Relaxed surfaces of Se13LuSLiMg12 (P3m1)

Miller indices refer to the conventional cell with roughly a = 3.9 Å, c = 44.4 Å. A slab's termination, or an adsorbate's site, needn't be the most stable one. Unless it was free, the lattice is the bulk crystal's, which may come from another functional.

A (0001) slab (1 Li, 1 Lu, 12 Mg, 1 S and 13 Se atoms), relaxed in r2SCAN+rVV10 with the first 21 atoms held:
28
Lattice="3.8761 0 0 -1.9381 3.3568 0 0 0 57.0627" pbc="T T F"
Mg 0 0 13.256
Se 1.938 1.119 14.908
Mg 0 2.238 16.401
Se 0 0 18.052
Mg 1.938 1.119 19.546
Se 0 2.238 21.197
Mg 0 0 22.691
Se 1.938 1.119 24.342
Mg 0 2.238 25.836
Se 0 0 27.487
Mg 1.938 1.119 28.981
Se 0 2.238 30.632
Mg 0 0 32.125
Se 1.938 1.119 33.777
Mg 0 2.238 35.27
Se 0 0 36.921
Mg 1.938 1.119 38.415
Se 0 2.238 40.066
Mg 0 0 41.56
Se 1.938 1.119 43.211
Mg 0 2.238 44.706
Li 0 2.238 7.653
Se 0 0 8.56
Mg 1.938 1.119 10.114
Se 0 2.238 11.716
Se 0 0 46.289
Lu 1.938 1.119 48.185
S 0 2.238 49.415

A (11-20) slab (6 Li, 6 Lu, 72 Mg, 6 S and 78 Se atoms), relaxed in r2SCAN+rVV10 with the first 56 atoms held:
168
Lattice="6.7136 0 0 0 44.409 0 0 0 24.9303" pbc="T T F"
Lu 4.476 1.832 11.496
S 2.238 3.09 11.496
Li 2.238 5.677 11.496
Se 0 6.666 11.496
Mg 4.476 8.164 11.496
Se 2.238 9.82 11.496
Mg 0 11.313 11.496
Se 4.476 12.964 11.496
Mg 2.238 14.458 11.496
Se 0 16.109 11.496
Mg 4.476 17.603 11.496
Se 2.238 19.254 11.496
Mg 0 20.747 11.496
Se 4.476 22.399 11.496
Mg 2.238 23.892 11.496
Se 0 25.543 11.496
Mg 4.476 27.037 11.496
Se 2.238 28.688 11.496
Mg 0 30.182 11.496
Se 4.476 31.833 11.496
Mg 2.238 33.327 11.496
Se 0 34.978 11.496
Mg 4.476 36.472 11.496
Se 2.238 38.123 11.496
Mg 0 39.616 11.496
Se 4.476 41.268 11.496
Mg 2.238 42.763 11.496
Se 0 44.39 11.496
Lu 1.119 1.832 13.434
S 5.595 3.09 13.434
Li 5.595 5.677 13.434
Se 3.357 6.666 13.434
Mg 1.119 8.164 13.434
Se 5.595 9.82 13.434
Mg 3.357 11.313 13.434
Se 1.119 12.964 13.434
Mg 5.595 14.458 13.434
Se 3.357 16.109 13.434
Mg 1.119 17.603 13.434
Se 5.595 19.254 13.434
Mg 3.357 20.747 13.434
Se 1.119 22.399 13.434
Mg 5.595 23.892 13.434
Se 3.357 25.543 13.434
Mg 1.119 27.037 13.434
Se 5.595 28.688 13.434
Mg 3.357 30.182 13.434
Se 1.119 31.833 13.434
Mg 5.595 33.327 13.434
Se 3.357 34.978 13.434
Mg 1.119 36.472 13.434
Se 5.595 38.123 13.434
Mg 3.357 39.616 13.434
Se 1.119 41.268 13.434
Mg 5.595 42.763 13.434
Se 3.357 44.39 13.434
S 2.513 2.935 7.404
Se 6.368 6.689 7.352
Se 2.119 9.768 7.539
Li 1.764 5.443 7.618
Se 4.415 12.889 7.562
Se 6.671 16.046 7.557
Se 2.206 19.199 7.556
Se 4.449 22.349 7.556
Se 6.69 25.497 7.556
Se 2.217 28.646 7.556
Se 4.459 31.795 7.557
Se 6.703 34.947 7.558
Se 2.238 38.104 7.559
Se 4.502 41.267 7.565
Se 0.127 44.385 7.556
Lu 4.686 1.793 7.742
Mg 4.303 8.157 7.89
Mg 6.681 11.274 7.89
Mg 2.268 14.413 7.88
Mg 4.523 17.562 7.877
Mg 0.054 20.709 7.877
Mg 2.295 23.855 7.876
Mg 4.535 27.002 7.876
Mg 0.061 30.149 7.876
Mg 2.302 33.297 7.876
Mg 4.546 36.449 7.875
Mg 0.081 39.607 7.876
Mg 2.33 42.779 7.855
Mg 0.989 8.069 9.266
Lu 1.275 1.883 9.363
Se 3.169 6.505 9.427
Mg 3.282 11.269 9.389
Mg 5.548 14.428 9.379
Mg 1.083 17.581 9.372
Mg 3.328 20.732 9.373
Mg 5.569 23.881 9.373
Mg 1.096 27.028 9.373
Mg 3.337 30.177 9.373
Mg 5.579 33.326 9.374
Mg 1.111 36.479 9.374
Mg 3.364 39.633 9.371
Mg 5.64 42.781 9.374
Se 3.457 0.033 9.5
Li 5.528 5.7 9.459
Se 3.318 16.08 9.549
Se 5.583 38.117 9.549
S 5.704 3.12 9.564
Se 5.515 9.769 9.563
Se 1.067 12.931 9.551
Se 5.561 19.228 9.552
Se 1.088 22.375 9.553
Se 3.328 25.522 9.553
Se 5.567 28.668 9.553
Se 1.094 31.816 9.552
Se 3.336 34.965 9.551
Se 1.136 41.272 9.551
Se 0.101 0.033 15.43
S 2.347 3.12 15.366
Se 2.158 9.769 15.367
Se 4.424 12.931 15.379
Se 6.674 16.08 15.381
Se 2.204 19.228 15.379
Se 4.445 22.375 15.378
Se 6.685 25.522 15.377
Se 2.21 28.668 15.377
Se 4.451 31.816 15.378
Se 6.693 34.965 15.38
Se 2.226 38.117 15.382
Se 4.493 41.272 15.379
Li 2.171 5.7 15.471
Se 6.526 6.505 15.503
Mg 6.639 11.269 15.541
Lu 4.632 1.883 15.568
Mg 2.191 14.428 15.552
Mg 4.44 17.581 15.558
Mg 6.685 20.732 15.557
Mg 2.213 23.881 15.557
Mg 4.453 27.028 15.557
Mg 6.694 30.177 15.557
Mg 2.222 33.326 15.557
Mg 4.467 36.479 15.557
Mg 0.007 39.633 15.559
Mg 2.283 42.781 15.556
Mg 4.346 8.069 15.664
Mg 0.946 8.157 17.04
Mg 3.324 11.274 17.04
Mg 5.625 14.413 17.05
Mg 1.167 17.562 17.054
Mg 3.411 20.709 17.054
Mg 5.652 23.855 17.054
Mg 1.178 27.002 17.054
Mg 3.418 30.149 17.054
Mg 5.659 33.297 17.054
Mg 1.189 36.449 17.055
Mg 3.438 39.607 17.055
Mg 5.687 42.779 17.075
Lu 1.329 1.793 17.188
Li 5.121 5.443 17.312
Se 5.476 9.768 17.391
Se 1.058 12.889 17.368
Se 3.315 16.046 17.374
Se 5.562 19.199 17.374
Se 1.092 22.349 17.374
Se 3.333 25.497 17.374
Se 5.574 28.646 17.374
Se 1.102 31.795 17.373
Se 3.346 34.947 17.372
Se 5.595 38.104 17.371
Se 1.145 41.267 17.366
Se 3.484 44.385 17.374
S 5.87 2.935 17.527
Se 3.011 6.689 17.578

A (1 0 -1 10) slab (4 Li, 4 Lu, 48 Mg, 4 S and 52 Se atoms), relaxed in r2SCAN+rVV10 with the first 56 atoms held:
112
Lattice="3.8761 0 0 0 55.6685 0 0 0 24.822" pbc="T T F"
Se 0 1.269 10.298
Mg 1.938 3.139 10.309
Se 0 5.135 10.414
Mg 1.938 7.001 10.422
Se 0 8.993 10.525
Mg 1.938 10.859 10.533
Se 0 12.851 10.636
Mg 1.938 14.717 10.644
Li 1.938 55.474 10.594
Se 0 16.709 10.747
Mg 1.938 18.575 10.756
Se 0 20.567 10.859
Mg 1.938 22.433 10.867
Se 0 24.425 10.97
Mg 1.938 26.292 10.978
Se 0 28.284 11.081
Mg 1.938 30.15 11.089
Se 0 32.142 11.192
Mg 1.938 34.008 11.2
Se 0 36 11.303
Mg 1.938 37.866 11.311
Se 0 39.858 11.414
Mg 1.938 41.724 11.422
Se 0 43.717 11.525
Mg 1.938 45.584 11.534
Se 0 47.557 11.623
S 0 51.386 11.712
Lu 1.938 49.708 11.846
Mg 0 1.115 12.986
Se 1.938 54.914 12.976
Se 1.938 3.11 13.092
Mg 0 4.976 13.1
Se 1.938 6.968 13.203
Mg 0 8.835 13.211
Se 1.938 10.827 13.314
Mg 0 12.693 13.322
Li 0 53.45 13.272
Se 1.938 14.685 13.425
Mg 0 16.551 13.433
Se 1.938 18.543 13.536
Mg 0 20.409 13.545
Se 1.938 22.401 13.648
Mg 0 24.268 13.656
Se 1.938 26.259 13.759
Mg 0 28.126 13.767
Se 1.938 30.118 13.87
Mg 0 31.984 13.878
Se 1.938 33.976 13.981
Mg 0 35.842 13.989
Se 1.938 37.834 14.092
Mg 0 39.7 14.1
Se 1.938 41.692 14.203
Mg 0 43.56 14.212
Se 1.938 45.533 14.301
S 1.938 49.362 14.39
Lu 0 47.684 14.524
Se 1.938 3.449 7.516
Se 1.938 7.214 7.65
Mg 0 5.199 7.797
Se 1.938 11.03 7.762
Li 0 1.975 7.908
Mg 0 9.01 7.916
Se 1.938 14.867 7.873
Mg 0 12.845 8.027
Se 1.938 18.715 7.985
Mg 0 16.692 8.138
Se 1.938 22.568 8.096
Mg 0 20.545 8.248
Se 1.938 26.424 8.209
Se 1.938 30.282 8.322
Mg 0 24.401 8.359
Se 1.938 34.141 8.436
Mg 0 28.261 8.469
Mg 0 32.124 8.578
Se 1.938 38 8.553
Mg 0 35.991 8.686
Se 1.938 41.853 8.676
Mg 0 39.867 8.79
Se 1.938 45.69 8.797
S 1.938 53.328 8.809
Mg 0 43.759 8.883
Se 1.938 49.496 8.917
Mg 0 47.665 8.975
Lu 0 51.817 9.159
Mg 1.938 54.928 15.571
Mg 1.938 3.038 15.681
Mg 1.938 6.845 15.799
Li 1.938 51.697 15.811
Se 0 53.055 15.845
Se 0 1.17 15.852
Se 0 4.991 15.948
Mg 1.938 10.676 15.913
Se 0 8.829 16.048
Mg 1.938 14.52 16.026
Mg 1.938 18.37 16.137
Se 0 12.675 16.153
Mg 1.938 22.221 16.249
Se 0 16.526 16.261
Se 0 20.379 16.37
Mg 1.938 26.07 16.359
Se 0 24.232 16.481
Mg 1.938 29.914 16.468
Se 0 28.083 16.592
Mg 1.938 33.749 16.576
Se 0 31.93 16.705
Mg 1.938 37.567 16.682
Se 0 35.77 16.819
Mg 1.938 41.36 16.788
Se 0 39.598 16.935
Lu 1.938 45.429 16.995
Se 0 43.385 17.098
S 0 47.114 17.1

A (10-19) slab (4 Li, 4 Lu, 48 Mg, 4 S and 52 Se atoms), relaxed in r2SCAN+rVV10 with the first 56 atoms held:
112
Lattice="3.8761 0 0 1.9381 53.7111 0 0 0 25.0211" pbc="T T F"
S 3.876 0.037 10.395
Mg 3.876 47.945 10.507
Se 1.938 49.919 10.497
Mg 3.876 44.084 10.587
Se 1.938 46.079 10.591
Lu 3.876 52.079 10.613
Mg 3.876 40.225 10.669
Se 1.938 42.22 10.672
Mg 3.876 32.507 10.832
Se 1.938 34.502 10.835
Mg 3.876 36.366 10.75
Se 1.938 38.361 10.754
Mg 3.876 28.648 10.913
Se 1.938 30.643 10.917
Mg 3.876 24.789 10.994
Se 1.938 26.784 10.998
Mg 3.876 20.931 11.076
Se 1.938 22.925 11.079
Mg 3.876 13.213 11.239
Se 1.938 15.207 11.242
Mg 3.876 17.072 11.157
Se 1.938 19.066 11.161
Mg 3.876 9.354 11.32
Se 1.938 11.348 11.324
Mg 3.876 5.491 11.399
Se 1.938 7.49 11.405
Se 1.938 3.623 11.481
Li 3.876 2.176 11.85
S 3.876 51.86 13.171
Mg 1.938 46.056 13.282
Se 3.876 48.031 13.272
Mg 1.938 38.337 13.444
Se 3.876 40.332 13.448
Mg 1.938 42.196 13.363
Se 3.876 44.191 13.367
Lu 1.938 50.191 13.388
Mg 1.938 34.478 13.526
Se 3.876 36.473 13.529
Mg 1.938 30.619 13.607
Se 3.876 32.614 13.611
Mg 1.938 26.76 13.688
Se 3.876 28.755 13.692
Mg 1.938 22.901 13.77
Se 3.876 24.896 13.773
Mg 1.938 15.183 13.933
Se 3.876 17.178 13.936
Mg 1.938 19.042 13.851
Se 3.876 21.037 13.855
Mg 1.938 11.324 14.014
Se 3.876 13.319 14.018
Mg 1.938 7.466 14.095
Se 3.876 9.46 14.099
Mg 1.938 3.603 14.174
Se 3.876 5.601 14.181
Se 3.876 1.735 14.257
Li 1.938 0.288 14.626
S 1.938 1.788 7.379
Se 3.876 51.7 7.695
Lu 3.876 0.303 7.82
Se 3.876 44.07 7.838
Se 3.876 47.902 7.766
Mg 1.938 49.878 7.849
Se 3.876 40.219 7.907
Mg 1.938 45.982 7.949
Se 3.876 36.36 7.983
Se 3.876 28.642 8.141
Se 3.876 32.501 8.061
Mg 1.938 38.219 8.14
Mg 1.938 42.094 8.051
Se 3.876 24.784 8.221
Mg 1.938 34.351 8.226
Se 3.876 20.929 8.302
Mg 1.938 30.488 8.309
Se 3.876 17.077 8.383
Mg 1.938 26.627 8.391
Se 3.876 9.406 8.545
Se 3.876 13.234 8.464
Mg 1.938 22.768 8.473
Se 3.876 5.613 8.636
Mg 1.938 15.057 8.635
Mg 1.938 18.911 8.555
Mg 1.938 11.209 8.715
Li 1.938 3.946 8.844
Mg 1.938 7.373 8.79
Mg 3.876 40.199 16.048
Mg 3.876 44 15.964
Lu 3.876 48.075 15.97
S 1.938 49.794 16.022
Mg 3.876 36.378 16.133
Mg 3.876 32.541 16.217
Se 1.938 42.247 16.199
Se 1.938 46.05 16.172
Mg 3.876 28.695 16.299
Se 1.938 38.412 16.273
Mg 3.876 24.845 16.38
Se 1.938 30.719 16.431
Se 1.938 34.568 16.351
Mg 3.876 17.143 16.541
Mg 3.876 20.993 16.461
Se 1.938 26.866 16.512
Mg 3.876 13.298 16.62
Se 1.938 23.012 16.594
Mg 3.876 9.467 16.696
Se 1.938 19.158 16.676
Mg 3.876 1.865 16.846
Mg 3.876 5.657 16.768
Se 1.938 11.456 16.849
Se 1.938 15.305 16.761
Se 1.938 7.612 16.942
Se 1.938 3.779 17.031
Li 1.938 52.335 17.155
Se 3.876 53.69 17.191
